Relaxed structures from a DFT study of a neutral N atom on C's site in H-covered 4H-SiC(11-20)

They can include metastable forms and reference structures, such as a clean host or a free molecule. Learned potentials proposed many of the starting structures, and made any amorphous part.

A slab (C63H31NSi64), relaxed in r2SCAN+rVV10 with the first 32 atoms held:
159
Lattice="10.6518 0 0 0 10.0684 0 0 0 25" pbc="T T F"
H 2.848 2.021 6
H 8.174 2.021 6
H 1.073 4.538 6
H 6.399 4.538 6
H 4.253 7.055 6
H 9.579 7.055 6
H 0.702 9.572 6
H 6.028 9.572 6
H 0.509 2.25 6.335
H 5.835 2.25 6.335
H 4.06 4.767 6.335
H 9.386 4.767 6.335
H 1.266 7.284 6.335
H 6.592 7.284 6.335
H 3.041 9.801 6.335
H 8.367 9.801 6.335
Si 0 0 7.217
Si 5.326 0 7.217
C 0 1.89 7.217
C 5.326 1.89 7.217
Si 3.551 2.517 7.217
Si 8.877 2.517 7.217
C 3.551 4.407 7.217
C 8.877 4.407 7.217
Si 1.775 5.034 7.217
Si 7.101 5.034 7.217
C 1.775 6.924 7.217
C 7.101 6.924 7.217
Si 3.551 7.551 7.217
Si 8.877 7.551 7.217
C 3.551 9.441 7.217
C 8.877 9.441 7.217
Si 2.654 0.004 8.74
Si 7.98 0.004 8.74
C 2.662 1.894 8.742
C 7.988 1.895 8.742
Si 0.892 2.521 8.739
Si 6.218 2.521 8.738
C 0.892 4.402 8.744
C 6.218 4.402 8.742
Si 4.447 5.038 8.738
Si 9.773 5.038 8.739
C 4.439 6.929 8.743
C 9.765 6.929 8.743
Si 0.883 7.555 8.74
Si 6.209 7.555 8.739
C 0.883 9.436 8.745
C 6.209 9.436 8.744
Si 5.322 0.001 10.279
Si 10.648 0.001 10.279
C 0 1.893 10.275
C 5.326 1.893 10.274
Si 3.552 2.518 10.277
Si 8.879 2.519 10.278
C 3.554 4.405 10.274
C 8.88 4.406 10.275
Si 1.779 5.035 10.279
Si 7.105 5.035 10.275
C 1.775 6.928 10.276
C 7.101 6.928 10.275
Si 3.549 7.552 10.279
Si 8.875 7.553 10.279
C 3.547 9.439 10.276
C 8.873 9.44 10.276
Si 2.661 0 11.816
Si 7.988 0.001 11.816
C 2.663 1.893 11.813
C 7.989 1.895 11.813
Si 0.888 2.517 11.814
Si 6.213 2.517 11.811
C 0.889 4.404 11.814
C 6.215 4.404 11.807
Si 4.439 5.034 11.812
Si 9.767 5.036 11.814
C 4.438 6.928 11.815
C 9.764 6.929 11.815
Si 0.888 7.551 11.815
Si 6.214 7.552 11.814
C 0.886 9.438 11.816
C 6.212 9.438 11.815
C 5.324 1.892 13.349
C 3.549 4.402 13.348
Si 7.103 5.036 13.34
Si 0 0 13.354
C 0 1.894 13.353
Si 3.549 2.514 13.351
Si 8.877 2.519 13.35
C 8.879 4.407 13.351
Si 1.773 5.034 13.353
C 1.775 6.927 13.355
C 7.103 6.93 13.353
Si 3.551 7.55 13.353
Si 8.878 7.553 13.354
C 3.549 9.437 13.355
C 8.876 9.44 13.355
Si 5.325 10.067 13.354
Si 7.987 0.004 14.892
C 2.661 1.89 14.889
C 7.988 1.897 14.887
Si 0.887 2.517 14.891
Si 6.213 2.52 14.882
C 0.887 4.406 14.894
C 6.22 4.408 14.867
Si 4.441 5.032 14.88
Si 9.761 5.041 14.893
C 4.439 6.926 14.889
C 9.764 6.934 14.895
Si 0.89 7.551 14.895
Si 6.213 7.55 14.893
C 0.885 9.438 14.893
C 6.213 9.439 14.893
Si 2.662 10.065 14.894
Si 5.322 0.008 16.431
Si 10.642 0.004 16.428
C 5.325 1.897 16.428
C 10.645 1.893 16.43
Si 3.554 2.52 16.42
Si 8.88 2.532 16.418
C 3.556 4.4 16.425
C 8.865 4.409 16.434
Si 1.786 5.036 16.431
Si 7.098 5.033 16.413
C 1.784 6.925 16.434
C 7.102 6.916 16.436
Si 3.557 7.546 16.432
Si 8.87 7.56 16.433
C 3.555 9.432 16.436
C 8.868 9.448 16.439
N 6.175 4.381 17.756
C 2.644 1.886 17.93
C 7.95 1.933 17.928
Si 6.225 2.628 17.91
C 0.86 4.388 17.931
Si 4.541 5.014 17.905
C 4.49 6.882 17.927
C 9.783 6.925 17.938
C 0.912 9.422 17.929
C 6.236 9.427 17.937
Si 2.657 0.013 17.955
Si 7.969 0.049 17.956
Si 0.891 2.525 17.951
Si 9.761 5.051 17.963
Si 0.884 7.56 17.952
Si 6.227 7.557 17.967
H 3.154 2.26 18.826
H 8.466 2.298 18.824
H 1.373 4.734 18.839
H 3.976 7.197 18.843
H 9.278 7.297 18.837
H 0.398 9.767 18.836
H 5.716 9.775 18.841
H 0.201 2.053 19.189
H 5.513 2.292 19.175
H 3.975 4.48 19.173
H 9.074 4.586 19.2
H 1.576 7.095 19.193
H 6.92 7.093 19.203
H 3.341 9.614 19.197
H 8.671 9.683 19.198

A slab (C63H32NSi64, net moment 1 μB), relaxed in r2SCAN+rVV10 with the first 32 atoms held:
160
Lattice="10.6518 0 0 0 10.0684 0 0 0 27.5" pbc="T T F"
H 2.848 2.021 6
H 8.174 2.021 6
H 1.073 4.538 6
H 6.399 4.538 6
H 4.253 7.055 6
H 9.579 7.055 6
H 0.702 9.572 6
H 6.028 9.572 6
H 0.509 2.25 6.335
H 5.835 2.25 6.335
H 4.06 4.767 6.335
H 9.386 4.767 6.335
H 1.266 7.284 6.335
H 6.592 7.284 6.335
H 3.041 9.801 6.335
H 8.367 9.801 6.335
Si 0 0 7.217
Si 5.326 0 7.217
C 0 1.89 7.217
C 5.326 1.89 7.217
Si 3.551 2.517 7.217
Si 8.877 2.517 7.217
C 3.551 4.407 7.217
C 8.877 4.407 7.217
Si 1.775 5.034 7.217
Si 7.101 5.034 7.217
C 1.775 6.924 7.217
C 7.101 6.924 7.217
Si 3.551 7.551 7.217
Si 8.877 7.551 7.217
C 3.551 9.441 7.217
C 8.877 9.441 7.217
Si 2.653 0.002 8.738
Si 7.98 0.004 8.739
C 2.662 1.894 8.743
C 7.988 1.895 8.743
Si 0.892 2.52 8.739
Si 6.218 2.521 8.739
C 0.892 4.401 8.745
C 6.218 4.401 8.744
Si 4.448 5.039 8.739
Si 9.774 5.039 8.739
C 4.439 6.929 8.741
C 9.765 6.929 8.743
Si 0.884 7.556 8.739
Si 6.208 7.556 8.738
C 0.883 9.436 8.744
C 6.21 9.437 8.744
Si 5.32 0 10.28
Si 10.649 0 10.278
C 0 1.892 10.275
C 5.326 1.894 10.276
Si 3.553 2.519 10.278
Si 8.879 2.518 10.277
C 3.554 4.406 10.276
C 8.88 4.405 10.276
Si 1.78 5.037 10.278
Si 7.105 5.037 10.276
C 1.775 6.928 10.274
C 7.1 6.928 10.274
Si 3.549 7.553 10.278
Si 8.873 7.554 10.279
C 3.546 9.439 10.273
C 8.874 9.44 10.275
Si 2.666 0.004 11.811
C 2.662 1.896 11.814
C 7.99 1.893 11.816
Si 0.888 2.516 11.811
Si 6.214 2.518 11.812
C 0.889 4.4 11.814
C 6.215 4.406 11.814
Si 4.439 5.042 11.811
Si 9.768 5.036 11.812
C 4.434 6.933 11.817
C 9.766 6.928 11.814
Si 0.888 7.55 11.811
Si 6.21 7.553 11.81
C 0.888 9.439 11.818
C 6.215 9.438 11.813
Si 7.988 10.065 11.813
Si 5.324 0.004 13.341
Si 8.88 2.517 13.35
Si 1.774 5.033 13.347
Si 7.107 5.037 13.344
C 1.77 6.918 13.345
C 7.11 6.929 13.348
C 3.559 9.45 13.342
Si 10.649 0.003 13.356
C 0.001 1.895 13.353
C 5.328 1.896 13.353
Si 3.547 2.509 13.353
C 3.55 4.399 13.352
C 8.88 4.405 13.355
Si 3.532 7.57 13.366
Si 8.886 7.554 13.351
C 8.876 9.438 13.354
Si 7.994 0.002 14.888
C 2.663 1.883 14.895
C 7.993 1.894 14.893
Si 0.891 2.511 14.891
Si 6.22 2.515 14.881
C 0.889 4.401 14.893
C 6.22 4.4 14.886
Si 4.449 5.031 14.869
Si 9.769 5.043 14.888
C 4.469 6.912 14.866
C 9.775 6.934 14.896
Si 0.928 7.571 14.89
Si 6.222 7.557 14.869
C 0.87 9.45 14.896
C 6.213 9.443 14.892
Si 2.66 10.02 14.89
Si 3.47 7.621 16.244
Si 5.317 0.014 16.423
Si 10.642 0.006 16.423
C 5.324 1.9 16.427
C 10.646 1.893 16.439
Si 3.55 2.514 16.42
Si 8.879 2.521 16.425
C 3.549 4.416 16.427
C 8.876 4.405 16.435
Si 1.767 5.031 16.428
Si 7.114 5.035 16.408
C 7.105 6.923 16.424
Si 8.887 7.563 16.426
C 8.871 9.439 16.44
C 1.775 6.908 16.458
C 3.566 9.456 16.459
N 4.489 6.92 17.79
C 2.648 1.892 17.946
C 7.953 1.889 17.938
Si 6.205 2.534 17.945
C 0.858 4.379 17.938
C 6.175 4.416 17.926
Si 4.447 5.071 17.9
C 9.786 6.923 17.948
Si 6.215 7.569 17.899
C 0.917 9.426 17.933
C 6.218 9.409 17.934
Si 2.666 0.017 17.965
Si 7.976 0.008 17.955
Si 0.887 2.518 17.959
Si 9.768 5.049 17.958
Si 0.889 7.564 17.96
H 3.985 7.27 18.612
H 8.464 2.249 18.838
H 3.155 2.268 18.843
H 1.369 4.736 18.841
H 6.694 4.751 18.832
H 9.275 7.298 18.843
H 0.402 9.772 18.84
H 5.71 9.751 18.845
H 0.204 2.045 19.202
H 5.512 2.08 19.189
H 9.075 4.586 19.199
H 3.741 4.845 19.189
H 6.696 7.029 19.199
H 1.612 7.111 19.198
H 3.339 9.581 19.208
H 8.656 9.63 19.207

A slab (C63H32NSi64, net moment 1 μB), relaxed in r2SCAN+rVV10 with the first 32 atoms held:
160
Lattice="10.6518 0 0 0 10.0684 0 0 0 27.5" pbc="T T F"
H 2.848 2.021 6
H 8.174 2.021 6
H 1.073 4.538 6
H 6.399 4.538 6
H 4.253 7.055 6
H 9.579 7.055 6
H 0.702 9.572 6
H 6.028 9.572 6
H 0.509 2.25 6.335
H 5.835 2.25 6.335
H 4.06 4.767 6.335
H 9.386 4.767 6.335
H 1.266 7.284 6.335
H 6.592 7.284 6.335
H 3.041 9.801 6.335
H 8.367 9.801 6.335
Si 0 0 7.217
Si 5.326 0 7.217
C 0 1.89 7.217
C 5.326 1.89 7.217
Si 3.551 2.517 7.217
Si 8.877 2.517 7.217
C 3.551 4.407 7.217
C 8.877 4.407 7.217
Si 1.775 5.034 7.217
Si 7.101 5.034 7.217
C 1.775 6.924 7.217
C 7.101 6.924 7.217
Si 3.551 7.551 7.217
Si 8.877 7.551 7.217
C 3.551 9.441 7.217
C 8.877 9.441 7.217
Si 2.653 0.005 8.739
Si 7.979 0.005 8.739
C 2.662 1.894 8.742
C 7.988 1.895 8.743
Si 0.892 2.522 8.739
Si 6.218 2.522 8.738
C 0.892 4.402 8.744
C 6.218 4.402 8.742
Si 4.448 5.036 8.738
Si 9.773 5.038 8.739
C 4.439 6.929 8.743
C 9.765 6.929 8.743
Si 0.883 7.555 8.739
Si 6.209 7.555 8.739
C 0.883 9.436 8.745
C 6.209 9.436 8.745
Si 5.322 0.003 10.278
Si 10.647 0.002 10.278
C 0.001 1.894 10.275
C 5.326 1.894 10.274
Si 3.553 2.52 10.277
Si 8.879 2.521 10.279
C 3.555 4.405 10.274
C 8.879 4.406 10.274
Si 1.781 5.035 10.28
Si 7.105 5.034 10.275
C 1.774 6.928 10.276
C 7.101 6.927 10.275
Si 3.548 7.553 10.277
Si 8.874 7.552 10.278
C 3.547 9.44 10.276
C 8.873 9.439 10.277
Si 2.661 0.003 11.813
Si 7.986 0.002 11.813
C 2.663 1.895 11.815
C 7.987 1.894 11.814
Si 0.886 2.519 11.813
Si 6.215 2.519 11.809
C 0.889 4.404 11.814
C 6.216 4.406 11.813
Si 4.439 5.036 11.809
Si 9.767 5.03 11.811
C 4.438 6.929 11.814
C 9.763 6.927 11.817
Si 0.887 7.551 11.813
Si 6.213 7.552 11.81
C 0.885 9.438 11.816
C 6.212 9.437 11.814
Si 5.323 0.001 13.347
C 5.325 1.89 13.346
Si 8.877 2.519 13.345
C 3.546 4.406 13.345
Si 1.774 5.035 13.348
Si 3.55 7.549 13.348
Si 0 0.002 13.351
C 0 1.894 13.355
Si 3.552 2.521 13.354
C 8.88 4.403 13.351
Si 7.11 5.04 13.351
C 1.774 6.928 13.354
C 7.1 6.931 13.352
Si 8.876 7.553 13.352
C 3.549 9.437 13.355
C 8.875 9.44 13.355
Si 2.66 0 14.888
Si 7.986 0.006 14.887
C 2.659 1.891 14.888
C 7.983 1.899 14.89
Si 0.886 2.519 14.886
Si 6.2 2.521 14.875
C 0.89 4.407 14.895
C 6.208 4.4 14.877
Si 4.436 5.018 14.874
Si 9.756 5.042 14.886
C 4.438 6.92 14.889
C 9.765 6.933 14.896
Si 0.889 7.552 14.888
Si 6.21 7.555 14.881
C 0.886 9.438 14.891
C 6.21 9.442 14.894
Si 7.149 5.064 16.319
Si 5.32 0.001 16.428
Si 10.647 0.005 16.422
C 5.318 1.898 16.434
C 10.645 1.892 16.428
Si 3.548 2.521 16.407
Si 8.884 2.529 16.417
C 3.556 4.397 16.432
C 8.873 4.401 16.438
Si 1.78 5.041 16.435
C 1.782 6.926 16.432
C 7.103 6.924 16.432
Si 3.549 7.554 16.417
Si 8.878 7.564 16.425
C 3.554 9.436 16.436
C 8.871 9.448 16.438
N 6.179 4.383 17.811
C 2.64 1.889 17.929
C 7.958 1.92 17.937
Si 0.883 2.524 17.949
Si 6.217 2.522 17.911
C 0.857 4.387 17.939
Si 4.426 5.05 17.915
C 4.478 6.901 17.93
C 9.784 6.922 17.938
C 0.912 9.422 17.928
C 6.242 9.426 17.942
Si 2.655 0.016 17.954
Si 7.983 0.033 17.956
Si 9.761 5.048 17.956
Si 0.887 7.56 17.951
Si 6.222 7.562 17.951
H 6.668 4.717 18.656
H 3.147 2.263 18.827
H 8.469 2.285 18.835
H 1.365 4.734 18.849
H 3.97 7.249 18.839
H 9.281 7.296 18.838
H 0.398 9.769 18.834
H 5.72 9.769 18.846
H 0.197 2.05 19.19
H 5.519 2.279 19.201
H 3.966 4.495 19.213
H 9.019 4.607 19.185
H 6.902 7.042 19.183
H 1.578 7.091 19.191
H 3.344 9.624 19.197
H 8.674 9.668 19.204

A slab (C63H32NSi64, net moment 1 μB), relaxed in r2SCAN+rVV10 with the first 32 atoms held:
160
Lattice="10.6518 0 0 0 10.0684 0 0 0 27.5" pbc="T T F"
H 2.848 2.021 6
H 8.174 2.021 6
H 1.073 4.538 6
H 6.399 4.538 6
H 4.253 7.055 6
H 9.579 7.055 6
H 0.702 9.572 6
H 6.028 9.572 6
H 0.509 2.25 6.335
H 5.835 2.25 6.335
H 4.06 4.767 6.335
H 9.386 4.767 6.335
H 1.266 7.284 6.335
H 6.592 7.284 6.335
H 3.041 9.801 6.335
H 8.367 9.801 6.335
Si 0 0 7.217
Si 5.326 0 7.217
C 0 1.89 7.217
C 5.326 1.89 7.217
Si 3.551 2.517 7.217
Si 8.877 2.517 7.217
C 3.551 4.407 7.217
C 8.877 4.407 7.217
Si 1.775 5.034 7.217
Si 7.101 5.034 7.217
C 1.775 6.924 7.217
C 7.101 6.924 7.217
Si 3.551 7.551 7.217
Si 8.877 7.551 7.217
C 3.551 9.441 7.217
C 8.877 9.441 7.217
Si 2.653 0.005 8.738
Si 7.979 0.005 8.738
C 2.662 1.895 8.742
C 7.988 1.894 8.742
Si 0.892 2.522 8.738
Si 6.219 2.522 8.74
C 0.893 4.402 8.743
C 6.217 4.402 8.743
Si 4.447 5.037 8.739
Si 9.775 5.038 8.741
C 4.439 6.929 8.743
C 9.764 6.929 8.743
Si 0.882 7.555 8.739
Si 6.209 7.554 8.739
C 0.883 9.436 8.745
C 6.209 9.435 8.745
Si 5.321 0.002 10.276
Si 10.647 0.003 10.276
C 0.001 1.895 10.276
C 5.325 1.893 10.274
Si 3.554 2.52 10.275
Si 8.877 2.521 10.277
C 3.555 4.406 10.278
C 8.88 4.406 10.275
Si 1.778 5.037 10.276
Si 7.106 5.03 10.277
C 1.774 6.928 10.275
C 7.099 6.925 10.277
Si 3.547 7.553 10.275
Si 8.873 7.552 10.277
C 3.547 9.438 10.275
C 8.872 9.439 10.276
Si 2.66 0.002 11.809
Si 7.987 0.003 11.812
C 2.663 1.892 11.81
C 7.99 1.894 11.815
Si 0.891 2.522 11.816
Si 6.216 2.518 11.807
C 0.886 4.406 11.81
C 6.217 4.402 11.814
Si 4.447 5.039 11.821
Si 9.765 5.036 11.811
C 4.436 6.93 11.815
C 9.762 6.929 11.815
Si 0.885 7.55 11.81
Si 6.211 7.552 11.814
C 0.885 9.438 11.814
C 6.212 9.439 11.814
Si 5.325 0.002 13.346
Si 10.649 0.002 13.347
Si 3.542 2.52 13.342
Si 8.875 2.519 13.348
Si 1.772 5.02 13.342
Si 7.09 5.038 13.35
Si 3.547 7.552 13.344
Si 8.875 7.552 13.349
C 5.323 1.896 13.351
C 10.649 1.893 13.351
C 3.545 4.4 13.355
C 8.879 4.406 13.358
C 1.774 6.921 13.351
C 7.1 6.928 13.356
C 3.548 9.44 13.355
C 8.874 9.438 13.353
Si 4.468 5.051 14.823
Si 2.659 0.007 14.885
Si 7.987 0.003 14.885
C 2.665 1.907 14.893
C 7.989 1.894 14.887
Si 0.888 2.522 14.873
Si 6.218 2.52 14.885
C 0.9 4.405 14.895
C 6.209 4.4 14.897
Si 9.768 5.041 14.897
C 4.431 6.922 14.896
C 9.763 6.931 14.891
Si 0.884 7.552 14.879
Si 6.214 7.552 14.886
C 0.887 9.441 14.89
C 6.209 9.44 14.89
Si 5.316 0.006 16.418
Si 10.643 0.006 16.42
C 5.313 1.904 16.423
C 10.646 1.895 16.423
Si 3.556 2.503 16.404
Si 8.872 2.525 16.42
N 3.545 4.403 16.404
C 8.876 4.404 16.435
Si 7.107 5.028 16.42
Si 1.75 5.051 16.415
C 1.786 6.919 16.425
C 7.103 6.92 16.431
Si 3.542 7.568 16.413
Si 8.874 7.558 16.422
C 3.548 9.444 16.428
C 8.873 9.44 16.43
Si 2.659 0.031 17.944
C 2.65 1.916 17.921
C 7.964 1.886 17.933
Si 0.886 2.526 17.94
Si 6.215 2.522 17.94
C 0.884 4.387 17.926
C 6.148 4.382 17.907
Si 4.422 5.045 17.914
Si 9.781 5.053 17.943
C 4.442 6.901 17.913
C 9.788 6.924 17.933
Si 0.886 7.564 17.946
Si 6.202 7.554 17.942
C 0.918 9.429 17.924
C 6.227 9.418 17.925
Si 7.977 0.012 17.95
H 3.152 2.271 18.827
H 8.467 2.255 18.835
H 1.381 4.724 18.844
H 6.618 4.757 18.827
H 3.919 7.249 18.812
H 9.283 7.292 18.834
H 0.401 9.767 18.832
H 5.716 9.766 18.833
H 3.645 4.531 19.068
H 0.212 2.062 19.188
H 5.52 2.06 19.182
H 9.112 4.59 19.2
H 1.579 7.095 19.185
H 6.872 7.084 19.193
H 8.66 9.615 19.194
H 3.349 9.655 19.191

A slab (C63H32NSi64, net moment 1 μB), relaxed in r2SCAN+rVV10 with the first 32 atoms held:
160
Lattice="10.6518 0 0 0 10.0684 0 0 0 27.5" pbc="T T F"
H 2.848 2.021 6
H 8.174 2.021 6
H 1.073 4.538 6
H 6.399 4.538 6
H 4.253 7.055 6
H 9.579 7.055 6
H 0.702 9.572 6
H 6.028 9.572 6
H 0.509 2.25 6.335
H 5.835 2.25 6.335
H 4.06 4.767 6.335
H 9.386 4.767 6.335
H 1.266 7.284 6.335
H 6.592 7.284 6.335
H 3.041 9.801 6.335
H 8.367 9.801 6.335
Si 0 0 7.217
Si 5.326 0 7.217
C 0 1.89 7.217
C 5.326 1.89 7.217
Si 3.551 2.517 7.217
Si 8.877 2.517 7.217
C 3.551 4.407 7.217
C 8.877 4.407 7.217
Si 1.775 5.034 7.217
Si 7.101 5.034 7.217
C 1.775 6.924 7.217
C 7.101 6.924 7.217
Si 3.551 7.551 7.217
Si 8.877 7.551 7.217
C 3.551 9.441 7.217
C 8.877 9.441 7.217
Si 2.654 0.004 8.739
Si 7.98 0.004 8.74
C 2.662 1.894 8.741
C 7.988 1.895 8.742
Si 0.892 2.521 8.738
Si 6.218 2.522 8.739
C 0.891 4.402 8.742
C 6.218 4.402 8.745
Si 4.447 5.039 8.737
Si 9.773 5.038 8.739
C 4.439 6.929 8.743
C 9.765 6.929 8.743
Si 0.883 7.555 8.739
Si 6.209 7.555 8.74
C 0.884 9.436 8.744
C 6.21 9.436 8.745
Si 5.323 0.002 10.279
Si 10.648 0.001 10.278
C 0 1.893 10.273
C 5.326 1.895 10.275
Si 3.552 2.518 10.275
Si 8.878 2.519 10.278
C 3.553 4.405 10.27
C 8.879 4.406 10.275
Si 1.778 5.035 10.275
Si 7.105 5.036 10.28
C 1.775 6.928 10.275
C 7.101 6.929 10.277
Si 3.549 7.553 10.28
Si 8.874 7.554 10.279
C 3.548 9.439 10.276
C 8.873 9.44 10.276
Si 7.989 0.002 11.816
C 2.662 1.891 11.809
C 7.989 1.896 11.814
Si 0.886 2.515 11.811
Si 6.214 2.519 11.814
C 0.884 4.403 11.809
C 6.215 4.407 11.818
Si 4.44 5.035 11.806
Si 9.76 5.036 11.816
C 4.44 6.929 11.817
C 9.764 6.929 11.816
Si 0.888 7.551 11.813
Si 6.215 7.553 11.817
C 0.887 9.437 11.814
C 6.214 9.44 11.816
Si 2.663 10.066 11.815
C 10.649 1.893 13.349
Si 3.549 2.516 13.342
C 3.552 4.405 13.335
Si 1.774 5.032 13.341
C 1.778 6.925 13.349
Si 5.328 0.003 13.353
C 5.326 1.898 13.352
Si 8.873 2.52 13.352
C 8.868 4.408 13.357
Si 7.091 5.041 13.362
C 7.101 6.934 13.359
Si 3.553 7.545 13.359
Si 8.88 7.554 13.356
C 3.555 9.434 13.355
C 8.877 9.441 13.355
Si 0.002 10.067 13.353
Si 7.989 0.008 14.893
C 2.662 1.89 14.879
C 7.987 1.902 14.891
Si 0.886 2.518 14.881
Si 6.214 2.528 14.89
C 0.885 4.407 14.878
C 6.195 4.413 14.911
Si 4.419 5.022 14.885
Si 9.763 5.041 14.891
C 4.438 6.909 14.906
C 9.772 6.934 14.893
Si 0.901 7.547 14.891
Si 6.214 7.555 14.9
C 0.894 9.435 14.891
C 6.211 9.449 14.894
Si 2.668 10.066 14.892
N 3.476 4.354 16.24
Si 0.001 0.008 16.423
Si 5.319 0.031 16.427
C 5.31 1.937 16.428
C 10.648 1.898 16.422
Si 8.879 2.537 16.424
Si 3.548 2.57 16.389
C 8.874 4.418 16.433
Si 1.824 5.022 16.39
C 1.813 6.905 16.424
C 7.109 6.944 16.437
Si 8.882 7.567 16.428
C 3.563 9.436 16.434
C 8.883 9.449 16.432
Si 7.09 5.057 16.451
Si 3.575 7.54 16.452
Si 2.673 0.049 17.941
C 2.658 1.932 17.901
C 7.966 1.912 17.931
Si 0.902 2.537 17.934
C 0.914 4.393 17.893
Si 9.811 5.059 17.935
C 9.807 6.93 17.928
Si 0.913 7.558 17.944
C 0.936 9.428 17.92
C 6.25 9.463 17.924
Si 7.994 0.043 17.954
Si 6.209 2.557 17.96
C 6.244 4.421 17.997
C 4.473 6.98 18
Si 6.233 7.602 17.96
Si 4.619 5.195 18.587
H 3.165 2.312 18.797
H 8.475 2.29 18.826
H 1.436 4.736 18.797
H 6.934 4.655 18.822
H 9.307 7.291 18.834
H 3.988 7.501 18.837
H 0.416 9.758 18.83
H 5.74 9.805 18.835
H 0.221 2.077 19.18
H 5.519 2.063 19.188
H 9.177 4.579 19.197
H 1.594 7.095 19.189
H 6.948 7.147 19.189
H 8.681 9.644 19.193
H 3.354 9.694 19.198
H 4.782 5.302 20.081

A slab (C63H32NSi64, net moment 1 μB), relaxed in r2SCAN+rVV10 with the first 32 atoms held:
160
Lattice="10.6518 0 0 0 10.0684 0 0 0 27.5" pbc="T T F"
H 2.848 2.021 6
H 8.174 2.021 6
H 1.073 4.538 6
H 6.399 4.538 6
H 4.253 7.055 6
H 9.579 7.055 6
H 0.702 9.572 6
H 6.028 9.572 6
H 0.509 2.25 6.335
H 5.835 2.25 6.335
H 4.06 4.767 6.335
H 9.386 4.767 6.335
H 1.266 7.284 6.335
H 6.592 7.284 6.335
H 3.041 9.801 6.335
H 8.367 9.801 6.335
Si 0 0 7.217
Si 5.326 0 7.217
C 0 1.89 7.217
C 5.326 1.89 7.217
Si 3.551 2.517 7.217
Si 8.877 2.517 7.217
C 3.551 4.407 7.217
C 8.877 4.407 7.217
Si 1.775 5.034 7.217
Si 7.101 5.034 7.217
C 1.775 6.924 7.217
C 7.101 6.924 7.217
Si 3.551 7.551 7.217
Si 8.877 7.551 7.217
C 3.551 9.441 7.217
C 8.877 9.441 7.217
Si 2.652 0.003 8.74
Si 7.98 0.003 8.739
C 2.662 1.895 8.743
C 7.988 1.894 8.742
Si 0.892 2.522 8.739
Si 6.218 2.52 8.738
C 0.892 4.402 8.745
C 6.218 4.402 8.745
Si 4.448 5.04 8.738
Si 9.774 5.039 8.739
C 4.439 6.929 8.743
C 9.765 6.929 8.742
Si 0.884 7.556 8.741
Si 6.208 7.556 8.74
C 0.883 9.436 8.742
C 6.211 9.436 8.743
Si 0.001 0.004 10.276
C 0 1.895 10.275
C 5.327 1.892 10.275
Si 3.554 2.519 10.276
Si 8.879 2.518 10.275
C 3.554 4.406 10.275
C 8.88 4.402 10.275
Si 1.779 5.042 10.277
Si 7.107 5.037 10.276
C 1.771 6.932 10.282
C 7.102 6.928 10.275
Si 3.545 7.555 10.277
Si 8.875 7.552 10.277
C 3.549 9.44 10.274
C 8.874 9.44 10.278
Si 5.322 10.065 10.276
Si 2.66 0.004 11.805
Si 7.984 0.003 11.817
C 2.665 1.896 11.814
C 7.99 1.896 11.814
Si 0.886 2.513 11.814
Si 6.216 2.517 11.81
C 0.889 4.403 11.815
C 6.217 4.405 11.815
Si 4.443 5.037 11.808
Si 9.765 5.036 11.81
C 4.441 6.93 11.813
C 9.759 6.921 11.808
Si 0.871 7.567 11.834
Si 6.217 7.554 11.811
C 0.893 9.448 11.805
C 6.212 9.438 11.813
Si 5.33 0 13.347
Si 3.555 2.515 13.343
Si 8.879 2.512 13.35
C 3.556 4.4 13.349
Si 1.785 5.031 13.339
Si 7.104 5.041 13.348
C 1.799 6.915 13.349
Si 3.556 7.556 13.34
Si 8.906 7.568 13.348
Si 0 10.027 13.35
C 0 1.886 13.355
C 5.329 1.892 13.352
C 8.879 4.403 13.355
C 7.105 6.932 13.357
C 3.549 9.442 13.354
C 8.864 9.447 13.356
Si 0.819 7.608 14.753
Si 2.66 0.01 14.89
Si 7.982 0.005 14.882
C 2.665 1.901 14.888
C 7.988 1.897 14.895
Si 0.887 2.514 14.883
Si 6.213 2.516 14.885
C 0.892 4.423 14.891
C 6.215 4.405 14.89
Si 4.444 5.035 14.875
Si 9.757 5.033 14.89
C 4.424 6.926 14.891
C 9.756 6.916 14.909
Si 6.214 7.557 14.889
C 6.209 9.439 14.893
C 0.899 9.455 14.909
Si 0 0.008 16.425
C 5.314 1.889 16.429
C 10.647 1.896 16.433
Si 3.55 2.525 16.416
Si 8.874 2.519 16.427
C 3.547 4.423 16.425
C 8.873 4.4 16.434
Si 1.787 5.033 16.406
Si 7.103 5.037 16.424
N 1.795 6.915 16.405
C 7.103 6.926 16.434
Si 3.562 7.563 16.408
Si 8.868 7.563 16.421
C 3.539 9.425 16.429
C 8.878 9.442 16.432
Si 5.317 10.061 16.421
Si 2.658 0.017 17.946
C 2.642 1.889 17.928
C 7.964 1.885 17.939
Si 0.896 2.538 17.938
Si 6.211 2.521 17.949
C 0.875 4.415 17.912
C 6.181 4.387 17.928
Si 9.769 5.05 17.943
C 4.428 6.921 17.929
C 9.82 6.919 17.904
Si 0.912 7.539 17.893
Si 6.195 7.562 17.942
C 0.931 9.387 17.909
C 6.233 9.422 17.932
Si 7.981 0.013 17.954
Si 4.439 5.048 17.955
H 3.152 2.253 18.828
H 8.469 2.257 18.839
H 1.384 4.745 18.826
H 6.694 4.731 18.836
H 3.944 7.299 18.836
H 9.37 7.322 18.821
H 0.404 9.659 18.836
H 5.72 9.771 18.838
H 1.673 7.019 19.058
H 0.207 2.106 19.192
H 5.52 2.057 19.191
H 3.745 4.583 19.192
H 9.103 4.601 19.2
H 6.86 7.082 19.193
H 3.342 9.631 19.196
H 8.669 9.615 19.196
